Relaxed surfaces of PdTe2Co21Al17 (R3m)

Miller indices refer to the conventional cell with roughly a = 4.0 Å, c = 106.0 Å. A slab's termination, or an adsorbate's site, needn't be the most stable one. Unless it was free, the lattice is the bulk crystal's, which may come from another functional.

A (0001) slab (17 Al, 21 Co, 1 Pd and 2 Te atoms, net moment 11 μB), relaxed in r2SCAN with the first 20 atoms held:
41
Lattice="4.0054 0 0 -2.0027 3.4687 0 0 0 48.4275" pbc="T T F"
Pd 0 0 6.098
Te 2.003 1.156 7.355
Co 0 0 8.777
Co 0 2.312 9.456
Al 2.003 1.156 10.365
Co 0 0 11.151
Al 0 2.312 11.982
Co 2.003 1.156 12.821
Al 0 0 13.606
Co 0 2.312 14.444
Al 2.003 1.156 15.244
Co 0 0 16.064
Al 0 2.312 16.875
Co 2.003 1.156 17.688
Al 0 0 18.503
Co 0 2.312 19.316
Al 2.003 1.156 20.132
Co 0 0 20.945
Al 0 2.312 21.76
Co 2.003 1.156 22.574
Al 0 0 23.389
Co 0 2.312 24.205
Al 2.003 1.156 25.018
Co 0 0 25.834
Al 0 2.312 26.647
Co 2.003 1.156 27.463
Al 0 0 28.277
Co 0 2.312 29.091
Al 2.003 1.156 29.907
Co 0 0 30.716
Al 0 2.312 31.538
Co 2.003 1.156 32.336
Al 0 0 33.178
Co 0 2.312 33.962
Al 2.003 1.156 34.807
Co 0 0 35.623
Al 0 2.312 36.4
Co 2.003 1.156 37.333
Co 0 0 38.083
Co 0 2.312 38.792
Te 2.003 1.156 39.973
